Relaxed structures from a DFT study of the In vacancy at the perfect screw dislocation in InP (F-43m)

They can include metastable forms and reference structures, such as a clean host or a free molecule. Learned potentials proposed many of the starting structures, and made any amorphous part.

The defect in the dipole's cell (In287P288, charge +1), relaxed in r2SCAN:
575
Lattice="22.1075 -20.4519 2.0873 21.4886 20.4519 -2.0897 0 0 16.707" pbc="T T T"
In 31.318 10.635 -1.041
P 14.388 9.736 -0.786
P 28.899 9.818 -0.814
In 14.386 7.176 -0.695
In 26.458 14.097 -0.651
P 26.51 6.367 -0.633
P 21.648 9.798 -0.577
In 16.798 10.596 -0.633
In 24.061 10.657 -0.629
P 16.791 13.155 -0.597
P 19.252 6.375 -0.543
In 21.66 7.241 -0.534
P 24.049 13.217 -0.549
In 19.2 14.019 -0.512
In 19.288 3.822 -0.384
P 19.173 16.574 -0.348
In 21.577 17.453 -0.33
In 17.117 0.408 -0.031
In 24.307 0.424 -0.034
In 42.354 0.411 0.022
P 21.484 20 -0.032
P 14.782 -0.529 0.06
In 6.019 0.493 0.109
In 14.699 -3.071 0.42
P 5.917 3.033 0.419
In 37.417 3.765 0.429
P 26.756 -3.811 0.468
P 34.981 2.891 0.594
P 12.347 -4.047 0.741
In 8.326 3.848 0.686
In 12.281 -6.565 0.815
In 29.029 -2.582 0.773
P 8.326 6.417 0.795
P 31.6 -7.169 0.889
In 32.532 7.175 0.875
In 31.625 -9.752 0.999
P 32.536 9.741 1.002
P 10.736 9.793 1.032
In 10.741 7.222 1.142
P 9.834 -7.259 1.174
In 33.988 -6.292 1.23
In 30.073 3.737 1.173
P 30.125 6.312 1.171
P 33.921 -3.667 1.305
In 13.156 10.615 1.251
In 27.687 10.684 1.298
P 13.232 2.893 1.389
P 15.612 6.344 1.427
P 25.282 9.801 1.442
P 27.691 13.247 1.401
P 11.156 -0.614 1.529
P 27.783 2.654 1.476
In 18.023 7.203 1.529
In 25.291 7.237 1.451
P 18.012 9.762 1.469
In 20.422 10.627 1.513
In 15.559 14.015 1.469
P 4.94 -3.796 1.638
In 36.384 -2.999 1.637
In 7.338 -2.882 1.562
In 15.63 3.783 1.59
P 22.877 6.388 1.556
P 20.409 13.185 1.574
In 22.819 14.051 1.558
P 20.501 2.957 1.734
In 22.901 3.83 1.703
P 22.783 16.606 1.74
In 27.972 -0.028 1.772
P 36.19 -0.449 1.964
In 13.465 0.385 2.015
P 18.227 -0.465 2.121
P 25.446 -0.459 2.107
In 2.378 0.448 2.08
In 20.63 0.412 2.06
In 38.661 0.391 2.084
P 7.237 -0.361 2.174
P 20.799 -17.493 2.396
In 23.205 -16.606 2.41
P 23.068 -3.863 2.425
In 18.282 -3.016 2.396
P 15.881 -3.897 2.533
In 25.459 -2.994 2.474
P 38.639 2.929 2.485
In 4.716 3.869 2.525
P 23.175 -14.051 2.565
In 18.325 -13.26 2.597
In 20.726 -9.832 2.62
P 20.711 -7.277 2.572
In 23.118 -6.411 2.591
P 15.906 -14.131 2.694
In 25.585 -13.182 2.652
P 18.315 -10.704 2.666
P 25.581 -10.621 2.685
In 15.884 -6.454 2.667
In 11.034 -3.022 2.7
In 27.988 -9.746 2.839
P 27.992 -7.187 2.759
P 30.434 -3.761 2.802
P 9.554 3.123 2.847
In 33.804 3.775 2.81
In 13.47 -9.877 2.87
P 13.478 -7.32 2.915
P 33.77 6.333 2.924
In 30.407 -6.334 2.963
In 9.485 0.586 3.096
In 31.32 10.641 3.125
P 35.254 -7.269 3.291
In 8.62 -6.341 3.306
P 31.349 3.084 3.3
P 11.979 6.352 3.283
In 28.903 7.214 3.281
P 28.908 9.783 3.339
In 11.99 3.778 3.403
P 14.367 9.776 3.388
P 8.658 -3.768 3.513
P 26.524 6.287 3.483
In 14.387 7.207 3.482
In 16.786 10.61 3.54
In 24.053 10.646 3.539
In 26.452 14.087 3.518
In 32.798 -3.075 3.562
In 26.562 3.691 3.555
P 19.239 6.354 3.633
In 21.648 7.225 3.635
P 21.64 9.784 3.597
P 16.771 13.173 3.571
P 24.044 13.206 3.623
P 37.652 -3.876 3.687
P 16.855 2.922 3.728
In 19.185 14.031 3.665
In 3.698 -2.959 3.773
In 40.062 -3.016 3.832
P 24.125 2.961 3.795
In 19.265 3.795 3.795
P 19.151 16.589 3.831
In 21.559 17.464 3.853
P 39.979 -0.465 4.101
In 16.91 0.383 4.146
In 24.208 0.422 4.133
In 31.074 0.752 4.109
P 21.823 -0.459 4.17
P 28.926 -0.468 4.214
P 3.53 -0.424 4.16
In 5.905 0.448 4.25
In 35.285 0.414 4.239
In 42.38 0.415 4.155
P 21.454 20.012 4.157
P 14.468 -0.485 4.26
P 24.421 -17.458 4.479
In 19.57 -16.651 4.505
P 19.48 -3.88 4.5
In 21.876 -3.003 4.489
P 26.736 -3.803 4.623
In 14.63 -3.033 4.594
P 5.941 3.011 4.599
In 37.444 3.794 4.63
P 19.543 -14.095 4.67
P 26.796 -14.028 4.746
In 21.955 -13.218 4.659
P 21.945 -10.661 4.711
P 17.102 -7.306 4.742
P 24.346 -7.234 4.699
In 19.506 -6.433 4.656
In 14.704 -13.283 4.821
In 17.108 -9.86 4.768
In 24.357 -9.792 4.761
In 26.754 -6.358 4.812
In 29.167 -2.983 4.826
P 33.014 -0.661 4.832
P 35.038 2.908 4.823
In 29.205 -13.179 4.94
P 14.701 -10.733 4.917
P 29.201 -10.624 4.941
P 12.189 -3.785 4.889
In 8.325 3.957 4.91
In 12.221 -6.38 4.98
P 8.311 6.49 4.989
P 31.626 -7.262 5.084
In 32.554 7.22 5.062
In 31.621 -9.821 5.181
P 10.743 9.784 5.228
P 32.543 9.778 5.177
P 9.825 -7.241 5.348
In 10.75 7.221 5.325
In 34.072 -6.575 5.422
P 30.125 6.44 5.38
In 27.682 10.666 5.447
P 34.141 -4.05 5.512
In 30.075 3.909 5.48
In 13.164 10.59 5.483
P 13.218 2.835 5.606
P 15.602 6.325 5.602
In 25.302 7.2 5.58
P 18.004 9.759 5.639
P 25.284 9.772 5.593
P 27.677 13.226 5.568
In 7.359 -2.929 5.713
P 22.88 6.384 5.72
In 18.015 7.194 5.705
In 20.418 10.625 5.685
P 20.406 13.187 5.745
In 15.571 13.987 5.674
In 22.819 14.057 5.728
P 4.945 -3.811 5.809
In 36.496 -3.074 5.82
P 27.702 3.004 5.751
In 15.62 3.756 5.781
P 20.506 2.958 5.905
In 22.91 3.831 5.872
P 22.789 16.616 5.91
In 9.463 0.547 6.051
P 18.203 -0.478 6.224
P 36.573 -0.531 6.187
In 20.587 0.412 6.206
In 27.694 0.485 6.205
P 7.119 -0.422 6.304
P 25.341 -0.429 6.291
In 2.364 0.448 6.292
In 38.909 0.404 6.269
In 13.374 0.351 6.452
P 20.798 -17.493 6.564
In 23.202 -16.612 6.579
P 23.097 -3.842 6.604
In 18.258 -3.023 6.56
P 23.175 -14.057 6.739
P 15.863 -3.906 6.668
In 25.5 -2.969 6.664
P 38.689 2.93 6.661
In 4.712 3.869 6.676
In 18.337 -13.244 6.778
In 25.584 -13.187 6.83
P 18.322 -10.689 6.85
In 20.732 -9.821 6.8
P 20.718 -7.265 6.755
In 15.881 -6.46 6.828
In 23.125 -6.397 6.769
P 15.924 -14.108 6.888
P 25.572 -10.632 6.862
P 27.975 -7.225 6.926
In 13.475 -9.861 7.01
In 27.984 -9.783 7.008
P 13.469 -7.306 7.013
P 30.418 -3.857 6.972
P 9.544 2.984 6.979
In 33.741 3.783 6.994
In 30.395 -6.415 7.133
In 11.043 -3.129 7.133
P 32.996 -0.679 7.062
P 33.768 6.346 7.106
In 31.32 10.649 7.31
In 8.601 -6.365 7.491
In 32.847 -3.198 7.509
P 31.336 2.956 7.477
P 11.962 6.35 7.469
In 28.886 7.304 7.485
P 28.896 9.848 7.522
P 35.265 -7.304 7.579
P 11.164 -0.613 7.619
In 11.941 3.78 7.561
P 14.382 9.734 7.587
P 8.612 -3.805 7.723
P 26.492 6.425 7.702
In 14.386 7.173 7.666
In 16.795 10.591 7.726
In 24.066 10.648 7.696
In 26.458 14.095 7.689
In 26.491 3.878 7.844
P 19.259 6.371 7.809
In 21.67 7.233 7.811
P 21.651 9.792 7.768
P 16.783 13.151 7.769
P 24.05 13.211 7.79
In 19.193 14.019 7.848
P 37.662 -3.909 7.929
In 3.707 -2.943 7.942
P 16.899 2.937 7.914
In 40.061 -3.027 8.038
P 24.102 2.993 7.995
In 19.3 3.817 7.977
P 19.162 16.575 8.023
In 21.568 17.453 8.033
In 35.187 0.347 8.168
P 28.913 -0.454 8.267
P 3.608 -0.404 8.341
In 17.133 0.41 8.34
In 24.124 0.451 8.335
P 21.475 20 8.343
P 14.793 -0.523 8.422
P 39.995 -0.481 8.371
P 21.748 -0.443 8.358
In 42.38 0.415 8.378
In 6.013 0.492 8.464
In 31.24 0.545 8.48
P 24.414 -17.454 8.656
In 19.599 -16.631 8.686
P 19.466 -3.866 8.671
In 21.867 -2.99 8.656
P 19.561 -14.081 8.847
In 21.968 -13.211 8.835
In 19.498 -6.421 8.832
P 26.731 -3.818 8.799
In 14.703 -3.066 8.779
P 5.915 3.033 8.774
In 37.421 3.761 8.78
P 26.798 -14.026 8.925
P 21.951 -10.656 8.887
In 17.101 -9.847 8.948
In 24.36 -9.788 8.939
P 17.089 -7.289 8.921
P 24.347 -7.233 8.874
In 29.134 -2.948 8.942
P 35.016 2.837 8.946
In 14.697 -13.253 9.002
In 26.757 -6.373 8.983
In 8.325 3.848 9.042
P 14.683 -10.692 9.094
P 29.203 -10.602 9.133
P 12.35 -4.042 9.097
In 29.201 -13.156 9.15
In 12.285 -6.559 9.169
P 8.325 6.416 9.154
In 32.557 7.244 9.238
P 31.623 -7.244 9.274
In 31.631 -9.809 9.371
P 10.729 9.8 9.427
P 32.553 9.8 9.361
P 9.837 -7.247 9.524
P 30.123 6.488 9.54
In 10.737 7.226 9.513
In 34.022 -6.404 9.625
In 30.126 3.954 9.566
In 13.155 10.604 9.64
In 27.69 10.711 9.642
P 33.996 -3.813 9.732
P 13.238 2.897 9.748
P 27.694 13.268 9.747
P 15.618 6.345 9.787
In 25.279 7.287 9.799
P 18.018 9.761 9.825
P 25.281 9.84 9.787
In 15.559 13.999 9.847
In 7.338 -2.882 9.911
P 11.162 -0.609 9.883
P 27.749 3.014 9.901
In 15.638 3.784 9.949
P 22.882 6.398 9.914
In 18.031 7.201 9.883
In 20.431 10.624 9.863
P 20.413 13.182 9.927
In 22.826 14.044 9.906
P 4.939 -3.796 9.986
In 36.429 -3.048 10.005
P 20.515 2.963 10.105
In 22.912 3.842 10.086
P 22.785 16.6 10.094
P 36.277 -0.499 10.334
In 27.68 0.459 10.278
P 25.33 -0.418 10.45
In 2.37 0.449 10.443
In 13.472 0.389 10.374
In 38.707 0.385 10.442
P 18.247 -0.455 10.504
P 7.235 -0.36 10.526
In 20.653 0.424 10.485
P 20.811 -17.489 10.749
In 23.212 -16.601 10.764
P 23.088 -3.837 10.769
In 18.295 -3.007 10.763
In 25.485 -2.956 10.827
P 38.658 2.926 10.83
P 23.178 -14.047 10.921
P 20.719 -7.264 10.923
In 23.123 -6.39 10.939
P 15.892 -3.883 10.892
In 4.717 3.875 10.88
P 15.923 -14.13 11.046
In 18.335 -13.254 10.952
In 25.586 -13.179 11.007
P 18.324 -10.696 11.019
P 25.578 -10.618 11.041
In 20.733 -9.821 10.974
In 15.897 -6.438 11.025
P 27.986 -7.186 11.108
P 30.43 -3.778 11.127
In 11.04 -3.014 11.055
In 33.79 3.794 11.116
In 13.489 -9.845 11.228
In 27.984 -9.745 11.189
P 9.555 3.125 11.201
P 13.491 -7.294 11.272
In 30.404 -6.347 11.308
In 31.291 0.605 11.348
P 33.795 6.357 11.265
In 9.485 0.587 11.445
In 31.335 10.683 11.485
P 31.36 3.136 11.625
P 11.981 6.355 11.644
P 35.249 -7.284 11.721
In 8.626 -6.327 11.658
In 28.906 7.319 11.662
P 28.911 9.868 11.705
In 11.989 3.781 11.759
In 14.392 7.206 11.843
P 14.375 9.773 11.762
P 8.663 -3.756 11.864
In 32.797 -3.019 11.871
P 26.508 6.455 11.877
In 16.795 10.606 11.9
In 24.059 10.654 11.901
P 16.779 13.167 11.94
In 26.459 14.089 11.875
In 26.533 3.906 11.963
P 19.248 6.358 11.991
In 21.656 7.233 11.997
P 21.648 9.79 11.952
P 24.051 13.212 11.978
In 19.193 14.027 12.022
P 37.636 -3.893 12.092
In 3.699 -2.962 12.125
P 16.864 2.925 12.087
In 40.045 -3.023 12.21
P 24.161 2.996 12.185
In 19.274 3.801 12.161
P 19.153 16.584 12.195
In 21.561 17.459 12.209
P 29.086 -0.4 12.263
P 39.948 -0.472 12.499
P 3.53 -0.426 12.516
In 16.92 0.389 12.517
In 35.248 0.385 12.541
In 42.357 0.41 12.532
P 21.45 20.008 12.52
P 14.477 -0.477 12.62
P 21.94 -0.414 12.582
In 5.904 0.451 12.603
In 24.366 0.463 12.626
P 24.422 -17.456 12.836
In 19.581 -16.645 12.856
P 19.522 -3.854 12.857
In 21.924 -2.966 12.854
P 32.916 -0.572 12.908
P 19.552 -14.089 13.026
In 21.961 -13.209 13.015
P 24.348 -7.215 13.048
In 19.53 -6.41 13.013
P 26.717 -3.776 12.964
In 14.64 -3.024 12.952
P 5.943 3.015 12.952
In 37.456 3.795 12.964
P 26.8 -14.02 13.101
P 21.95 -10.65 13.066
In 17.127 -9.843 13.121
In 24.36 -9.776 13.116
P 17.125 -7.288 13.096
In 29.106 -2.879 13.07
P 35.056 2.895 13.112
In 14.723 -13.265 13.166
In 26.75 -6.335 13.156
P 12.197 -3.768 13.245
In 29.208 -13.163 13.294
P 14.721 -10.714 13.269
P 29.2 -10.604 13.296
In 12.233 -6.36 13.338
In 8.325 3.965 13.262
P 8.313 6.501 13.341
In 32.576 7.256 13.392
P 31.575 -7.172 13.489
P 32.561 9.807 13.529
In 31.603 -9.753 13.556
P 10.739 9.814 13.578
P 9.835 -7.206 13.707
In 30.16 3.99 13.736
P 30.15 6.515 13.728
In 10.748 7.244 13.676
In 34.027 -6.494 13.809
In 13.157 10.623 13.836
In 27.684 10.683 13.831
P 34.026 -3.953 13.923
P 27.678 13.24 13.936
P 13.216 2.833 13.956
P 15.607 6.322 13.956
In 25.291 7.246 13.997
P 18.014 9.758 13.995
P 25.28 9.807 13.978
In 20.426 10.626 14.041
In 15.565 14.002 14.03
In 7.363 -2.926 14.066
P 27.786 3.135 14.065
In 15.617 3.755 14.133
P 22.88 6.399 14.091
In 18.018 7.196 14.058
P 20.418 13.185 14.098
In 22.829 14.056 14.085
P 4.95 -3.809 14.161
In 36.421 -3.079 14.197
In 22.92 3.846 14.245
P 20.519 2.964 14.269
P 22.8 16.613 14.261
In 9.462 0.55 14.4
In 28.311 0.682 14.385
P 18.239 -0.467 14.584
P 36.441 -0.531 14.573
In 2.361 0.448 14.648
In 20.635 0.418 14.588
P 7.121 -0.42 14.654
P 25.794 -0.318 14.71
In 38.814 0.391 14.652
In 13.363 0.35 14.803
P 20.796 -17.493 14.922
In 23.201 -16.609 14.935
In 18.279 -3.012 14.914
P 15.881 -3.896 15.021
P 23.17 -3.784 14.962
P 38.668 2.927 15.015
In 4.712 3.874 15.029
P 23.18 -14.052 15.094
In 18.343 -13.235 15.132
P 20.748 -7.239 15.11
In 23.159 -6.35 15.127
In 25.585 -2.881 15.052
P 15.93 -14.107 15.236
In 25.588 -13.173 15.184
P 18.335 -10.678 15.205
P 25.58 -10.614 15.215
In 20.746 -9.8 15.156
In 15.897 -6.45 15.181
P 32.64 -0.343 15.152
P 27.967 -7.184 15.274
P 9.543 2.987 15.329
In 33.783 3.741 15.255
In 13.493 -9.844 15.36
In 27.991 -9.748 15.361
P 13.483 -7.291 15.367
P 30.214 -3.59 15.399
P 33.744 6.306 15.435
In 30.328 -6.214 15.513
In 11.041 -3.126 15.487
P 31.334 2.878 15.736
In 32.649 -2.926 15.81
P 11.965 6.349 15.808
P 35.25 -7.264 15.934
In 8.603 -6.356 15.853
P 30.837 0.72 15.898
In 11.939 3.78 15.907
In 28.896 7.267 15.859
P 11.155 -0.611 15.973
P 8.611 -3.798 16.081
In 26.543 3.795 16.207
P 37.636 -3.893 16.287
In 3.716 -2.945 16.295
P 16.891 2.936 16.263
P 24.132 2.972 16.345
In 40.044 -3.028 16.39
In 35.039 0.435 16.503
P 39.959 -0.483 16.728
P 3.616 -0.406 16.69
P 21.871 -0.428 16.699
P 24.414 -17.454 17.011
In 19.586 -16.639 17.04
P 19.488 -3.858 17.022
In 21.893 -2.977 17.005
P 19.555 -14.087 17.201
In 21.964 -13.212 17.187
P 21.953 -10.656 17.241
P 24.354 -7.227 17.232
In 19.507 -6.417 17.184
P 26.803 -14.019 17.277
In 14.682 -13.274 17.346
In 17.099 -9.852 17.3
In 24.362 -9.783 17.292
P 17.096 -7.291 17.274
In 26.761 -6.354 17.346
P 14.678 -10.709 17.444
In 29.205 -13.14 17.502
P 29.207 -10.582 17.481
